Relaxed structures from a DFT study of Ca on C's site in SiC (P63mc); 4H polytype, hexagonal (h) C site, Ca relaxed off the site

They can include metastable forms, forms that only their symmetry keeps from distorting, and reference structures, such as a clean host or a free molecule. Many lattices were held, and may come from another functional.

A supercell with the defect (35 C, 1 Ca and 36 Si atoms, charge -1, net moment 1 μB), relaxed in r2SCAN:
72
Lattice="9.228 0 0 4.614 7.9917 0 0 0 10.0714" pbc="T T T"
Si 6.144 5.324 0
Si 12.298 5.332 0.004
Si 7.7 7.986 0
Si 9.262 1.776 1.555
C 7.632 2.686 1.823
C 3.074 0 1.893
C 1.594 2.704 1.886
C 4.59 2.674 1.877
C 6.145 5.33 1.884
C 9.23 5.324 1.873
C 12.292 5.339 1.883
C 4.618 7.941 1.9
C 10.765 7.987 1.874
Si 3.072 1.775 2.538
Si 6.102 1.778 2.473
Si 7.681 4.45 2.484
Si 10.772 4.445 2.532
Si 4.597 4.451 2.509
Si 6.159 7.094 2.538
Si 9.23 7.096 2.511
Si 12.307 7.1 2.522
Ca 8.547 1.919 3.909
C 6.122 1.749 4.373
C 3.122 1.752 4.42
C 7.743 4.416 4.364
C 10.79 4.44 4.42
C 4.572 4.464 4.381
C 6.234 7.02 4.421
C 9.261 7.081 4.395
C 12.339 7.138 4.422
Si 9.251 5.304 5.023
Si 12.304 5.345 5.035
Si 7.732 7.969 5.029
Si 10.775 7.986 5.032
Si 1.602 2.62 5.098
Si 4.608 2.704 5.067
Si 6.138 5.256 5.075
Si 4.756 7.839 5.163
Si 6.956 3.08 5.398
C 6.145 0 6.905
C 3.078 5.331 6.924
C 9.223 5.326 6.899
C 7.708 7.979 6.907
C 4.568 2.647 6.961
C 7.708 2.64 7.009
C 1.561 2.664 6.971
C 6.148 5.368 6.969
C 4.632 7.956 7.001
Si 7.69 0.861 7.542
Si 9.243 3.556 7.533
Si 10.763 6.212 7.541
Si 1.568 0.877 7.558
Si 4.605 0.887 7.56
Si 3.072 3.557 7.579
Si 6.105 3.574 7.56
Si 4.613 6.2 7.601
Si 7.689 6.219 7.56
C 1.589 0.863 9.415
C 7.656 0.857 9.401
C 3.081 3.571 9.449
C 6.131 3.561 9.444
C 9.232 3.595 9.395
C 10.763 6.216 9.434
C 4.616 0.887 9.454
C 4.606 6.203 9.467
C 7.692 6.214 9.454
Si 9.234 0.023 10.034
Si 7.702 2.653 9.992
Si 10.754 2.659 10.024
Si 4.606 2.675 10.063
Si 9.231 5.33 10.053
Si 10.764 7.985 10.053

A supercell with the defect (127 C, 1 Ca and 128 Si atoms, charge -1, net moment 1 μB), relaxed in r2SCAN:
256
Lattice="12.304 0 0 6.152 10.6556 0 0 0 20.1428" pbc="T T T"
Si 10.762 7.985 -0.001
Si 13.843 7.986 -0.002
Si 12.304 10.654 0
Si 12.323 1.742 1.559
C 10.713 2.699 1.824
C 1.587 2.685 1.884
C 4.617 2.66 1.885
C 7.679 2.67 1.871
C 3.072 5.323 1.885
C 6.137 5.331 1.871
C 9.204 5.337 1.867
C 12.304 5.327 1.874
C 7.687 7.988 1.883
C 10.764 7.986 1.889
C 13.843 7.988 1.887
C 16.912 7.985 1.883
C 6.15 10.577 1.876
C 9.227 10.652 1.886
C 12.307 10.653 1.889
C 15.383 10.652 1.872
Si 3.088 1.77 2.528
Si 6.155 1.777 2.523
Si 9.205 1.777 2.485
Si 4.61 4.435 2.516
Si 7.668 4.447 2.507
Si 13.847 4.437 2.521
Si 10.738 4.48 2.476
Si 6.148 7.105 2.516
Si 9.22 7.105 2.524
Si 12.307 7.101 2.518
Si 15.382 7.096 2.519
Si 7.695 9.759 2.53
Si 10.771 9.764 2.522
Si 13.848 9.766 2.519
Si 16.919 9.755 2.528
Ca 11.806 2.272 3.918
C 3.174 1.74 4.421
C 6.184 1.777 4.418
C 9.236 1.751 4.374
C 4.609 4.434 4.415
C 13.836 4.403 4.426
C 7.641 4.467 4.385
C 10.765 4.485 4.386
C 6.153 7.109 4.414
C 9.229 7.095 4.418
C 12.316 7.09 4.414
C 15.384 7.088 4.417
C 7.739 9.732 4.421
C 10.796 9.75 4.416
C 13.864 9.765 4.415
C 16.932 9.754 4.423
Si 6.174 0.001 5.038
Si 4.661 2.659 5.047
Si 3.071 5.309 5.045
Si 6.134 5.338 5.036
Si 4.619 7.988 5.042
Si 7.7 7.979 5.042
Si 10.771 7.974 5.037
Si 13.851 7.986 5.036
Si 9.262 10.628 5.044
Si 15.407 10.653 5.041
Si 7.698 2.708 5.072
Si 9.18 5.317 5.076
Si 12.309 5.319 5.05
Si 6.226 10.615 5.115
Si 1.72 2.614 5.169
Si 10.021 3.094 5.415
C 9.235 0.01 6.931
C 4.617 2.665 6.938
C 3.076 5.324 6.936
C 6.148 5.328 6.935
C 12.301 5.322 6.936
C 4.615 7.99 6.934
C 7.686 7.994 6.934
C 10.773 7.99 6.928
C 13.847 7.989 6.927
C 9.238 10.649 6.936
C 12.311 10.649 6.928
C 7.644 2.649 6.974
C 1.583 2.664 7.02
C 10.797 2.658 7.027
C 9.215 5.383 6.978
C 6.169 10.628 6.994
Si 1.55 0.874 7.592
Si 4.623 0.886 7.561
Si 7.682 0.887 7.571
Si 10.782 0.878 7.573
Si 6.138 3.549 7.581
Si 12.324 3.549 7.582
Si 3.101 3.558 7.596
Si 9.186 3.58 7.57
Si 4.611 6.216 7.562
Si 7.68 6.232 7.579
Si 10.76 6.223 7.574
Si 13.844 6.213 7.56
Si 6.154 8.866 7.581
Si 9.23 8.871 7.56
Si 12.307 8.877 7.552
Si 15.383 8.881 7.557
C 12.303 8.876 9.449
C 1.544 0.88 9.477
C 4.616 0.886 9.457
C 7.691 0.884 9.463
C 10.766 0.882 9.466
C 3.089 3.555 9.481
C 6.145 3.556 9.472
C 9.211 3.559 9.476
C 12.309 3.551 9.47
C 4.609 6.215 9.458
C 7.678 6.217 9.47
C 10.767 6.212 9.465
C 13.842 6.212 9.454
C 6.15 8.866 9.472
C 9.227 8.873 9.456
C 15.38 8.878 9.452
Si 1.544 2.662 10.085
Si 4.619 2.663 10.09
Si 7.686 2.665 10.084
Si 10.759 2.666 10.074
Si 3.078 5.33 10.085
Si 6.146 5.329 10.087
Si 9.222 5.328 10.083
Si 12.306 5.326 10.082
Si 4.612 7.988 10.081
Si 7.688 7.988 10.086
Si 10.767 7.988 10.075
Si 13.843 7.99 10.071
Si 6.152 10.649 10.083
Si 9.234 10.649 10.082
Si 12.306 10.653 10.075
Si 15.381 10.653 10.079
C 1.541 2.662 11.968
C 4.616 2.659 11.972
C 7.686 2.661 11.97
C 10.766 2.663 11.962
C 3.076 5.329 11.968
C 6.149 5.327 11.971
C 9.227 5.33 11.969
C 12.306 5.327 11.966
C 4.612 7.989 11.966
C 7.692 7.99 11.969
C 10.767 7.99 11.96
C 13.843 7.99 11.957
C 6.153 10.652 11.967
C 9.232 10.651 11.966
C 12.304 10.652 11.96
C 15.38 10.652 11.964
Si 3.079 1.773 12.594
Si 6.153 1.771 12.596
Si 9.228 1.775 12.589
Si 12.304 1.775 12.59
Si 4.614 4.438 12.597
Si 7.69 4.439 12.594
Si 10.766 4.44 12.59
Si 13.844 4.439 12.593
Si 6.152 7.104 12.595
Si 9.231 7.104 12.594
Si 12.306 7.105 12.588
Si 15.379 7.104 12.593
Si 7.693 9.766 12.593
Si 10.771 9.764 12.59
Si 13.842 9.765 12.587
Si 16.919 9.766 12.591
C 3.08 1.773 14.481
C 6.153 1.772 14.484
C 9.228 1.774 14.478
C 12.306 1.775 14.478
C 4.615 4.438 14.486
C 7.691 4.439 14.484
C 10.767 4.441 14.478
C 13.844 4.44 14.48
C 6.154 7.104 14.485
C 9.232 7.105 14.483
C 12.306 7.107 14.476
C 15.379 7.104 14.482
C 7.694 9.766 14.48
C 10.772 9.764 14.477
C 13.84 9.764 14.475
C 16.919 9.766 14.479
Si 1.541 2.662 15.099
Si 4.616 2.66 15.106
Si 7.689 2.66 15.103
Si 10.766 2.663 15.097
Si 3.075 5.327 15.105
Si 6.152 5.326 15.108
Si 9.229 5.328 15.103
Si 12.305 5.333 15.094
Si 4.613 7.99 15.104
Si 7.693 7.991 15.104
Si 10.769 7.991 15.105
Si 13.841 7.991 15.104
Si 9.235 10.65 15.097
Si 6.154 10.652 15.098
Si 12.305 10.651 15.105
Si 15.375 10.651 15.093
C 1.542 2.661 16.977
C 4.616 2.658 16.987
C 7.686 2.659 16.983
C 10.764 2.662 16.975
C 3.074 5.326 16.986
C 6.15 5.326 16.99
C 9.227 5.329 16.984
C 12.304 5.337 16.968
C 7.692 7.988 16.985
C 10.767 7.99 16.99
C 13.84 7.99 16.989
C 16.914 7.987 16.984
C 6.153 10.648 16.976
C 9.239 10.646 16.971
C 15.369 10.646 16.967
C 12.304 10.65 16.99
Si 1.551 0.876 17.595
Si 4.614 0.882 17.621
Si 7.688 0.883 17.617
Si 10.753 0.875 17.589
Si 3.08 3.55 17.616
Si 6.149 3.548 17.621
Si 9.221 3.551 17.608
Si 12.306 3.562 17.589
Si 4.609 6.213 17.621
Si 7.687 6.214 17.62
Si 10.765 6.213 17.616
Si 13.84 6.213 17.617
Si 6.15 8.868 17.612
Si 9.228 8.876 17.62
Si 12.303 8.876 17.626
Si 15.377 8.876 17.616
C 1.578 0.856 19.458
C 4.617 0.882 19.515
C 7.684 0.883 19.51
C 10.726 0.856 19.451
C 3.081 3.549 19.497
C 6.147 3.548 19.51
C 9.218 3.549 19.484
C 12.308 3.592 19.451
C 4.605 6.212 19.511
C 7.684 6.213 19.509
C 10.76 6.213 19.51
C 13.842 6.215 19.51
C 6.146 8.862 19.49
C 9.228 8.87 19.514
C 12.301 8.874 19.519
C 15.374 8.87 19.509
Si 12.303 0.01 20.083
Si 10.791 2.646 20.064
Si 13.819 2.644 20.088
Si 4.609 2.661 20.137
Si 7.69 2.665 20.125
Si 3.072 5.317 20.135
Si 6.143 5.327 20.131
Si 9.22 5.32 20.121
Si 12.304 5.33 20.118
Si 4.613 7.989 20.135
Si 7.683 7.991 20.136
Si 9.234 10.647 20.131
Si 15.374 10.646 20.12

A supercell with the defect (35 C, 1 Ca and 36 Si atoms, charge -1, net moment 1 μB), relaxed in HSE06 with r2SCAN's correction to the forces for the k-mesh:
72
Lattice="9.2062 0 0 4.6031 7.9728 0 0 0 10.0483" pbc="T T T"
Si 6.132 5.309 0.005
Si 12.27 5.318 0.008
Si 7.682 7.965 0.005
Si 9.248 1.776 1.555
C 7.618 2.676 1.825
C 1.595 2.699 1.882
C 4.581 2.668 1.877
C 6.135 5.316 1.885
C 9.212 5.31 1.874
C 12.266 5.327 1.884
C 4.612 7.923 1.899
C 7.675 7.972 1.893
C 10.742 7.967 1.876
Si 3.069 1.773 2.536
Si 6.09 1.776 2.47
Si 4.593 4.443 2.508
Si 7.671 4.439 2.484
Si 10.754 4.437 2.532
Si 6.151 7.078 2.536
Si 9.214 7.081 2.51
Si 12.285 7.086 2.52
Ca 8.517 1.889 3.902
C 3.116 1.753 4.413
C 6.112 1.752 4.369
C 7.738 4.406 4.358
C 10.778 4.437 4.414
C 4.574 4.459 4.375
C 6.234 7.005 4.414
C 9.25 7.069 4.39
C 12.325 7.134 4.417
Si 9.237 5.293 5.015
Si 12.285 5.339 5.027
Si 7.721 7.954 5.021
Si 10.755 7.97 5.026
Si 1.591 2.617 5.084
Si 4.595 2.699 5.057
Si 6.135 5.244 5.066
Si 4.76 7.815 5.161
Si 6.948 3.074 5.391
C 6.135 -0.001 6.894
C 4.563 2.641 6.947
C 3.076 5.32 6.911
C 9.207 5.313 6.888
C 7.695 7.96 6.896
C 7.691 2.633 7
C 1.56 2.657 6.957
C 6.139 5.352 6.957
C 4.627 7.937 6.994
Si 1.568 0.874 7.546
Si 4.596 0.882 7.547
Si 7.673 0.856 7.531
Si 9.222 3.545 7.521
Si 7.674 6.202 7.548
Si 10.74 6.195 7.528
Si 3.066 3.547 7.561
Si 6.092 3.562 7.552
Si 4.605 6.181 7.589
C 7.637 0.849 9.387
C 1.583 0.858 9.4
C 4.603 0.88 9.436
C 6.113 3.548 9.429
C 3.073 3.56 9.428
C 9.208 3.58 9.38
C 7.672 6.194 9.437
C 10.735 6.196 9.417
C 4.594 6.182 9.45
Si 9.214 0.017 10.014
Si 7.681 2.646 9.971
Si 4.594 2.666 10.044
Si 10.735 2.654 10.001
Si 9.21 5.314 10.036
Si 10.74 7.964 10.035

A supercell with the defect (35 C, 1 Ca and 36 Si atoms, charge -1, net moment 1 μB), relaxed in PBEsol with r2SCAN's correction to the forces for the k-mesh:
72
Lattice="9.2371 0 0 4.6185 7.9995 0 0 0 10.0796" pbc="T T T"
Si 6.153 5.327 0.008
Si 12.31 5.335 0.009
Si 7.707 7.991 0.007
Si 9.282 1.782 1.563
C 7.646 2.682 1.83
C 3.084 -0.001 1.899
C 1.602 2.71 1.885
C 4.596 2.677 1.883
C 6.158 5.333 1.892
C 9.244 5.327 1.882
C 12.309 5.345 1.89
C 4.629 7.949 1.9
C 10.777 7.993 1.881
Si 3.079 1.778 2.543
Si 6.11 1.78 2.479
Si 4.61 4.458 2.515
Si 7.699 4.45 2.493
Si 10.79 4.454 2.541
Si 6.174 7.102 2.54
Si 9.246 7.104 2.519
Si 12.326 7.113 2.527
Ca 8.524 1.883 3.906
C 3.117 1.759 4.425
C 6.125 1.763 4.383
C 7.767 4.418 4.372
C 4.594 4.475 4.39
C 10.818 4.454 4.429
C 6.26 7.032 4.424
C 9.284 7.093 4.405
C 12.374 7.172 4.43
Si 6.174 0.001 5.043
Si 9.27 5.31 5.032
Si 12.332 5.364 5.043
Si 7.751 7.982 5.038
Si 1.583 2.626 5.095
Si 4.601 2.706 5.07
Si 6.158 5.271 5.077
Si 4.783 7.847 5.179
Si 6.975 3.081 5.409
C 6.156 0 6.918
C 3.086 5.339 6.931
C 9.238 5.33 6.911
C 7.72 7.986 6.918
C 7.714 2.643 7.03
C 1.562 2.664 6.975
C 4.58 2.651 6.965
C 6.162 5.366 6.973
C 4.643 7.965 7.018
Si 9.252 3.556 7.545
Si 1.573 0.878 7.571
Si 4.612 0.885 7.571
Si 7.7 0.858 7.556
Si 3.075 3.56 7.58
Si 6.111 3.574 7.582
Si 4.621 6.198 7.608
Si 7.701 6.221 7.571
Si 10.775 6.215 7.552
C 1.583 0.863 9.435
C 7.666 0.851 9.422
C 9.239 3.589 9.414
C 10.77 6.216 9.446
C 4.618 0.884 9.466
C 3.086 3.573 9.454
C 6.131 3.56 9.462
C 4.61 6.196 9.477
C 7.697 6.213 9.466
Si 0.008 0.004 10.043
Si 1.541 2.668 10.031
Si 7.703 2.656 10.002
Si 4.608 2.674 10.077
Si 9.24 5.332 10.07
Si 10.775 7.989 10.069
